Relaxed structures from a DFT study of interstitial H at the perfect basal screw dislocation in AlN (P63mc)

They can include metastable forms and reference structures, such as a clean host or a free molecule. Learned potentials proposed many of the starting structures, and made any amorphous part.

The defect in the dipole's cell (Al288HN288, charge -2, net moment 1 μB), relaxed in r2SCAN:
577
Lattice="16.2484 -14.9327 1.5532 16.1962 14.9327 -1.5536 0 0 12.4276" pbc="T T T"
N 22.704 7.224 -0.602
Al 10.127 7.77 -0.613
Al 22.7 5.32 -0.508
Al 20.92 7.794 -0.453
Al 11.922 10.265 -0.476
Al 11.94 5.289 -0.389
N 11.924 7.183 -0.448
N 17.313 7.2 -0.356
Al 15.52 7.785 -0.361
N 15.521 9.679 -0.374
N 20.922 9.693 -0.444
Al 17.315 10.27 -0.358
N 15.528 4.702 -0.274
N 20.905 4.73 -0.331
Al 17.32 5.303 -0.276
N 17.314 12.165 -0.295
Al 15.517 12.756 -0.284
N 11.927 2.19 -0.157
Al 20.918 2.825 -0.187
N 17.31 2.216 -0.096
Al 15.526 2.803 -0.119
N 15.563 -0.281 0.13
Al 17.353 0.317 0.108
N 20.928 -0.292 0.217
Al 11.96 0.287 0.165
N 3.779 2.203 0.176
Al 29.094 2.829 0.167
N 17.362 -2.765 0.296
Al 15.57 -2.178 0.272
Al 22.703 0.319 0.309
N 25.408 2.224 0.34
N 11.967 -2.793 0.365
Al 20.962 -2.185 0.394
N 10.201 -0.312 0.357
Al 10.178 -2.202 0.508
Al 7.443 2.783 0.513
N 10.169 -5.276 0.637
Al 22.759 -4.684 0.625
N 22.737 -2.806 0.615
N 7.442 4.678 0.574
Al 25.44 5.35 0.669
N 26.38 -5.271 0.901
Al 6.532 -4.676 0.941
Al 9.226 5.27 0.945
N 9.215 7.165 0.926
Al 23.629 7.799 0.911
N 6.518 -2.768 0.967
Al 26.382 -2.17 0.986
N 23.657 4.721 1.026
N 26.405 -0.29 1.089
Al 23.686 2.807 1.091
N 20.007 7.209 1.118
Al 12.828 7.778 1.112
N 12.831 9.668 1.087
Al 20.016 10.267 1.125
N 28.176 -2.78 1.16
Al 4.727 -2.197 1.175
N 9.178 2.183 1.238
N 12.843 4.691 1.193
Al 20.01 5.31 1.212
N 14.622 7.189 1.193
Al 18.216 7.788 1.19
N 18.217 9.684 1.19
Al 14.62 10.267 1.181
Al 6.481 0.319 1.304
Al 28.158 0.313 1.34
N 18.216 4.715 1.287
Al 14.632 5.293 1.263
N 14.625 12.16 1.254
Al 18.216 12.751 1.268
N 4.717 -0.298 1.37
N 31.776 -0.281 1.408
Al 1.115 0.311 1.447
N 19.99 2.22 1.408
Al 12.837 2.796 1.382
Al 18.216 2.814 1.432
N 14.623 2.205 1.452
N 14.676 -12.719 1.659
Al 18.248 -12.126 1.687
N 12.876 -0.296 1.736
N 18.243 -0.279 1.693
Al 14.656 0.304 1.665
Al 20.03 0.328 1.713
N 28.167 2.221 1.69
N 18.268 -10.228 1.835
N 14.669 -2.77 1.842
Al 18.262 -2.175 1.845
Al 4.684 2.805 1.773
Al 26.389 2.842 1.846
N 12.92 -10.21 1.927
Al 14.693 -9.624 1.854
Al 20.057 -9.636 1.923
N 14.68 -7.728 1.92
Al 18.266 -7.148 1.932
N 18.265 -5.255 1.925
Al 14.672 -4.664 1.922
N 20.045 -2.777 1.946
Al 12.872 -2.195 1.889
Al 9.223 0.267 1.902
N 6.438 2.173 1.933
N 20.057 -7.746 2.016
Al 12.881 -7.135 1.996
N 12.881 -5.246 2.012
Al 20.062 -4.668 1.996
N 23.702 -0.289 1.98
N 9.24 -2.776 2.108
N 26.393 4.725 2.15
Al 6.508 5.265 2.117
N 9.222 -7.694 2.214
Al 23.671 -7.173 2.231
N 23.677 -5.28 2.2
Al 9.252 -4.686 2.201
Al 23.672 -2.177 2.157
Al 25.467 -4.672 2.436
N 7.447 -5.232 2.485
N 25.457 -2.782 2.5
Al 7.454 -2.196 2.509
N 10.155 4.679 2.547
N 22.715 7.197 2.488
Al 10.128 7.764 2.493
Al 22.722 5.289 2.578
Al 11.924 10.257 2.634
N 3.812 -2.769 2.73
Al 29.075 -2.178 2.743
N 7.501 -0.295 2.714
Al 25.438 0.297 2.653
Al 11.939 5.286 2.718
N 11.925 7.179 2.658
Al 15.521 7.782 2.747
Al 20.924 7.784 2.652
N 15.523 9.676 2.735
N 20.928 9.685 2.663
N 22.647 2.19 2.779
Al 10.152 2.794 2.779
N 15.529 4.701 2.833
N 20.92 4.726 2.764
Al 17.321 5.301 2.831
N 17.314 7.197 2.751
Al 17.316 10.27 2.75
N 17.315 12.165 2.814
Al 15.518 12.756 2.826
N 29.097 -0.286 2.878
Al 20.905 2.822 2.918
N 2.02 -0.284 2.978
Al 3.803 0.313 2.971
Al 30.869 0.311 2.979
N 11.926 2.193 2.951
N 17.314 2.215 3.01
Al 15.528 2.803 2.988
N 17.357 -12.724 3.217
Al 15.574 -12.122 3.225
N 15.558 -0.282 3.239
Al 17.345 0.317 3.22
Al 29.093 2.815 3.247
N 20.937 -0.29 3.31
Al 11.961 0.291 3.273
N 3.777 2.203 3.285
N 25.376 2.217 3.291
N 15.588 -10.225 3.389
Al 17.372 -9.633 3.399
N 17.357 -2.768 3.406
Al 15.566 -2.179 3.381
Al 22.711 0.335 3.397
N 20.961 -10.231 3.476
Al 11.977 -9.622 3.491
N 11.964 -7.724 3.55
N 17.368 -7.738 3.478
Al 15.573 -7.146 3.474
N 15.573 -5.252 3.477
Al 17.366 -4.662 3.471
N 11.968 -2.785 3.474
Al 20.961 -2.184 3.498
N 10.201 -0.306 3.465
Al 20.966 -7.16 3.586
N 20.968 -5.265 3.567
Al 11.967 -4.678 3.571
Al 10.178 -2.194 3.616
Al 7.443 2.785 3.621
Al 10.161 -7.148 3.733
Al 22.764 -4.665 3.726
N 22.748 -2.771 3.699
N 7.441 4.679 3.682
Al 25.444 5.269 3.737
N 22.754 -7.774 3.755
N 10.17 -5.248 3.752
N 26.383 -5.278 4.006
N 9.216 7.164 4.033
Al 23.642 7.77 4.012
Al 6.529 -4.661 4.057
N 6.516 -2.76 4.079
Al 26.383 -2.18 4.098
N 23.657 4.705 4.117
Al 9.226 5.269 4.053
N 26.42 -0.309 4.176
Al 23.671 2.799 4.186
N 20.009 7.205 4.219
Al 12.829 7.773 4.219
N 12.833 9.66 4.194
Al 20.017 10.264 4.231
N 28.18 -2.788 4.271
Al 4.724 -2.192 4.284
N 9.177 2.185 4.346
N 12.842 4.692 4.301
Al 20.018 5.308 4.314
N 14.623 7.186 4.3
Al 18.217 7.786 4.295
N 18.218 9.683 4.297
Al 14.619 10.266 4.288
Al 6.48 0.322 4.411
N 18.221 4.714 4.391
Al 14.632 5.291 4.369
N 14.624 12.159 4.362
Al 18.216 12.751 4.376
N 4.716 -0.295 4.479
N 31.774 -0.28 4.521
Al 28.169 0.288 4.452
N 19.996 2.22 4.513
Al 12.837 2.797 4.49
Al 18.219 2.813 4.54
Al 1.112 0.312 4.557
N 14.624 2.206 4.558
N 14.678 -12.721 4.753
Al 18.245 -12.127 4.798
N 12.877 -0.293 4.845
N 18.247 -0.279 4.796
Al 14.657 0.306 4.775
Al 20.035 0.326 4.817
N 28.216 2.196 4.772
Al 26.425 2.713 4.829
N 18.269 -10.229 4.944
Al 4.683 2.807 4.88
N 12.889 -10.223 5.014
Al 14.675 -9.635 4.954
Al 20.057 -9.637 5.03
N 14.67 -7.737 5.024
Al 18.266 -7.148 5.039
N 18.266 -5.255 5.032
Al 14.669 -4.67 5.03
N 14.666 -2.774 4.952
N 20.047 -2.775 5.049
Al 12.873 -2.188 4.998
Al 18.263 -2.175 4.951
N 23.719 -0.262 5.045
Al 9.223 0.271 5.011
N 6.436 2.176 5.04
N 20.057 -7.746 5.121
Al 12.868 -7.161 5.101
N 12.877 -5.264 5.116
Al 20.063 -4.667 5.105
N 9.235 -2.766 5.217
N 26.367 4.603 5.224
Al 6.508 5.267 5.226
N 9.242 -7.753 5.301
Al 23.669 -7.179 5.332
N 23.674 -5.291 5.293
Al 9.248 -4.667 5.314
Al 23.682 -2.16 5.261
Al 25.461 -4.684 5.538
N 7.454 -5.252 5.584
N 25.451 -2.804 5.596
Al 7.452 -2.185 5.619
N 22.714 7.188 5.582
Al 10.126 7.766 5.602
N 10.156 4.68 5.655
Al 22.727 5.278 5.69
Al 11.927 10.246 5.741
N 3.812 -2.771 5.837
N 7.5 -0.289 5.823
Al 25.478 0.399 5.784
Al 11.94 5.288 5.827
N 11.924 7.181 5.768
Al 20.926 7.78 5.755
N 15.521 9.677 5.843
N 20.93 9.683 5.767
Al 29.073 -2.18 5.86
N 22.692 2.224 5.886
Al 10.152 2.796 5.887
N 15.529 4.701 5.939
N 20.92 4.727 5.868
Al 17.32 5.301 5.934
N 17.313 7.198 5.855
Al 15.52 7.783 5.853
Al 17.314 10.27 5.857
N 17.313 12.165 5.921
Al 15.516 12.757 5.934
N 29.091 -0.287 6.002
Al 20.923 2.823 6.022
N 2.02 -0.284 6.086
Al 3.802 0.314 6.08
Al 30.858 0.313 6.094
N 11.926 2.193 6.058
N 17.312 2.213 6.113
Al 15.528 2.803 6.094
N 17.345 -12.724 6.327
Al 15.554 -12.128 6.338
N 15.565 -0.282 6.346
Al 17.356 0.316 6.33
N 20.942 -0.28 6.4
Al 11.96 0.291 6.383
N 3.774 2.205 6.392
Al 29.045 2.808 6.392
N 15.58 -10.229 6.488
Al 17.366 -9.636 6.503
N 17.362 -2.765 6.515
Al 15.57 -2.18 6.489
Al 22.729 0.336 6.488
N 20.961 -10.23 6.583
Al 11.96 -9.665 6.603
N 17.366 -7.74 6.582
Al 15.572 -7.148 6.576
N 15.575 -5.253 6.582
Al 17.369 -4.66 6.578
N 11.967 -2.785 6.578
Al 20.97 -2.177 6.599
N 10.201 -0.306 6.574
N 11.952 -7.756 6.658
Al 20.963 -7.164 6.693
N 20.961 -5.273 6.674
Al 11.966 -4.677 6.672
Al 10.177 -2.194 6.727
Al 7.443 2.784 6.728
Al 10.159 -7.152 6.83
N 10.171 -5.253 6.846
Al 22.758 -4.685 6.818
N 22.737 -2.811 6.773
N 7.441 4.679 6.79
Al 25.444 5.29 6.82
N 22.755 -7.771 6.863
N 26.378 -5.275 7.116
N 9.214 7.165 7.141
Al 23.638 7.77 7.111
Al 6.532 -4.667 7.162
N 6.518 -2.764 7.183
Al 26.382 -2.223 7.186
N 26.439 -0.389 7.248
N 23.656 4.724 7.236
Al 9.225 5.271 7.16
N 25.177 1.895 7.319
N 20.005 7.212 7.321
Al 12.828 7.777 7.331
N 12.829 9.665 7.309
Al 20.017 10.263 7.337
N 28.185 -2.81 7.378
Al 4.726 -2.194 7.39
Al 23.579 2.813 7.433
N 12.844 4.691 7.408
Al 20.007 5.315 7.414
N 14.622 7.188 7.408
Al 18.215 7.788 7.4
N 18.217 9.684 7.403
Al 14.616 10.269 7.396
Al 6.481 0.321 7.52
N 9.177 2.185 7.453
N 18.213 4.715 7.493
Al 14.633 5.292 7.477
N 14.617 12.162 7.47
Al 18.217 12.751 7.482
N 4.717 -0.296 7.584
N 31.772 -0.279 7.63
Al 28.13 0.309 7.571
N 19.99 2.225 7.611
Al 12.838 2.797 7.597
Al 18.217 2.813 7.641
Al 1.11 0.313 7.664
N 14.625 2.205 7.665
N 14.651 -12.72 7.875
Al 18.241 -12.127 7.905
N 18.268 -0.274 7.907
Al 14.659 0.305 7.881
Al 20.073 0.333 7.935
N 28.125 2.225 7.936
N 18.263 -10.229 8.049
N 12.878 -0.296 7.951
Al 4.684 2.807 7.987
N 12.9 -10.227 8.115
Al 14.678 -9.636 8.054
Al 20.053 -9.639 8.137
N 14.673 -7.737 8.125
Al 18.266 -7.147 8.144
N 18.27 -5.252 8.139
Al 14.67 -4.668 8.134
N 14.669 -2.772 8.057
Al 12.873 -2.194 8.106
Al 18.275 -2.17 8.059
N 23.58 -0.387 8.084
Al 9.223 0.27 8.12
N 6.437 2.174 8.148
N 20.055 -7.749 8.229
Al 12.873 -7.15 8.196
N 12.879 -5.257 8.21
Al 20.068 -4.659 8.213
N 20.062 -2.763 8.161
N 9.238 -2.78 8.324
Al 26.361 2.934 8.275
N 26.457 4.826 8.253
Al 6.509 5.269 8.332
N 9.233 -7.734 8.375
Al 23.67 -7.172 8.441
N 23.672 -5.279 8.404
Al 9.251 -4.689 8.426
Al 23.641 -2.213 8.354
Al 25.285 0.375 8.578
N 7.45 -5.253 8.688
Al 25.464 -4.67 8.654
N 25.444 -2.784 8.712
Al 7.454 -2.196 8.726
N 22.706 7.211 8.684
Al 10.128 7.767 8.708
N 10.156 4.679 8.762
Al 22.703 5.309 8.806
Al 11.912 10.278 8.843
N 3.812 -2.772 8.942
N 7.501 -0.295 8.929
Al 11.94 5.287 8.933
N 11.923 7.179 8.875
Al 20.922 7.784 8.863
N 15.521 9.679 8.949
N 20.924 9.686 8.875
Al 29.066 -2.169 8.957
N 22.595 2.285 8.997
Al 10.153 2.796 8.993
N 15.53 4.702 9.047
N 20.885 4.755 8.97
Al 17.323 5.301 9.042
N 17.315 7.199 8.963
Al 15.522 7.784 8.96
Al 17.314 10.271 8.963
N 17.312 12.167 9.026
Al 15.516 12.76 9.037
N 29.082 -0.276 9.104
Al 20.874 2.855 9.137
N 2.021 -0.283 9.191
Al 3.804 0.313 9.186
Al 30.852 0.318 9.198
N 11.927 2.192 9.164
N 17.315 2.218 9.222
Al 15.53 2.804 9.202
N 17.342 -12.722 9.434
Al 15.55 -12.123 9.444
Al 17.36 0.319 9.432
N 15.568 -0.281 9.45
N 20.992 -0.259 9.538
Al 11.96 0.289 9.488
N 3.775 2.204 9.498
Al 29.054 2.835 9.497
N 15.575 -10.224 9.598
Al 17.363 -9.634 9.61
N 17.365 -2.765 9.618
Al 15.573 -2.178 9.593
Al 22.844 0.393 9.623
N 20.961 -10.23 9.69
Al 12.009 -9.594 9.694
N 17.366 -7.738 9.688
Al 15.572 -7.147 9.681
N 15.574 -5.251 9.686
Al 17.369 -4.66 9.683
N 11.965 -2.797 9.683
Al 20.985 -2.152 9.716
N 10.201 -0.312 9.679
N 11.99 -7.703 9.762
Al 20.963 -7.163 9.799
N 20.964 -5.273 9.78
Al 11.959 -4.698 9.778
Al 10.178 -2.202 9.833
Al 7.444 2.784 9.834
Al 22.759 -4.679 9.938
N 22.746 -2.801 9.919
H 24.385 1.107 9.863
N 25.467 3.046 9.878
N 7.442 4.679 9.896
N 22.756 -7.767 9.972
Al 10.152 -7.22 9.951
N 10.167 -5.285 9.957
Al 25.448 5.049 9.964
N 26.379 -5.277 10.221
N 9.215 7.166 10.248
Al 23.658 7.726 10.223
Al 6.534 -4.683 10.272
N 6.518 -2.773 10.29
Al 26.354 -2.098 10.285
Al 9.226 5.271 10.267
N 26.374 -0.19 10.355
Al 23.689 2.857 10.404
N 23.551 4.797 10.374
N 20.007 7.215 10.439
Al 12.826 7.783 10.432
N 12.826 9.675 10.405
Al 20.015 10.265 10.443
N 28.151 -2.761 10.477
Al 4.728 -2.199 10.496
N 12.844 4.691 10.515
Al 20.012 5.318 10.534
N 14.621 7.191 10.514
Al 18.216 7.789 10.51
N 18.216 9.685 10.51
Al 14.616 10.272 10.5
Al 6.482 0.319 10.625
N 9.178 2.183 10.559
N 18.215 4.719 10.608
Al 14.632 5.294 10.583
N 14.616 12.166 10.573
Al 18.216 12.751 10.588
N 4.718 -0.298 10.69
N 31.773 -0.277 10.731
Al 28.132 0.35 10.659
N 19.983 2.232 10.736
Al 12.838 2.797 10.703
Al 1.112 0.313 10.769
N 14.624 2.204 10.772
Al 18.213 2.818 10.758
N 14.651 -12.712 10.981
Al 18.243 -12.126 11.009
N 18.261 -0.274 11.01
Al 14.658 0.303 10.985
Al 20.06 0.336 11.026
N 12.877 -0.3 11.056
N 28.165 2.249 11.052
Al 4.685 2.807 11.093
N 12.889 -10.2 11.241
N 18.265 -10.228 11.154
Al 14.677 -9.627 11.171
Al 20.054 -9.637 11.243
N 14.682 -7.73 11.237
N 18.267 -5.254 11.245
Al 14.673 -4.663 11.24
N 14.671 -2.769 11.162
Al 12.872 -2.2 11.209
Al 18.272 -2.171 11.163
Al 9.223 0.267 11.224
N 20.055 -7.748 11.335
Al 12.885 -7.133 11.307
Al 18.265 -7.148 11.251
N 12.884 -5.243 11.324
Al 20.066 -4.664 11.314
N 20.057 -2.771 11.262
N 6.438 2.173 11.254
N 9.238 -2.785 11.429
N 23.684 -0.387 11.396
Al 26.43 2.98 11.369
Al 6.509 5.269 11.438
N 9.239 -7.801 11.508
Al 23.673 -7.168 11.55
N 23.679 -5.273 11.518
Al 9.25 -4.701 11.526
Al 23.666 -2.216 11.503
N 26.452 4.864 11.598
N 7.453 -5.27 11.799
Al 25.475 -4.661 11.752
N 25.473 -2.772 11.816
Al 7.456 -2.197 11.83
Al 25.408 0.315 11.946
N 10.157 4.679 11.868
N 3.812 -2.77 12.049
N 7.502 -0.296 12.034
Al 29.064 -2.164 12.056
N 22.663 2.18 12.112
Al 10.153 2.794 12.099
N 29.08 -0.271 12.197
N 2.022 -0.283 12.296
Al 3.805 0.312 12.291
Al 30.859 0.314 12.3
N 17.348 -12.722 12.538
Al 15.56 -12.122 12.547
N 15.582 -10.223 12.706
Al 17.368 -9.633 12.717
N 20.962 -10.229 12.796
Al 12.006 -9.575 12.842
N 17.369 -7.738 12.797
Al 15.575 -7.143 12.792
N 15.575 -5.249 12.796
Al 17.369 -4.66 12.79
N 11.994 -7.69 12.872
Al 20.963 -7.163 12.905
N 20.963 -5.272 12.887
Al 11.961 -4.692 12.888
Al 10.153 -7.206 13.03
N 22.756 -7.767 13.077
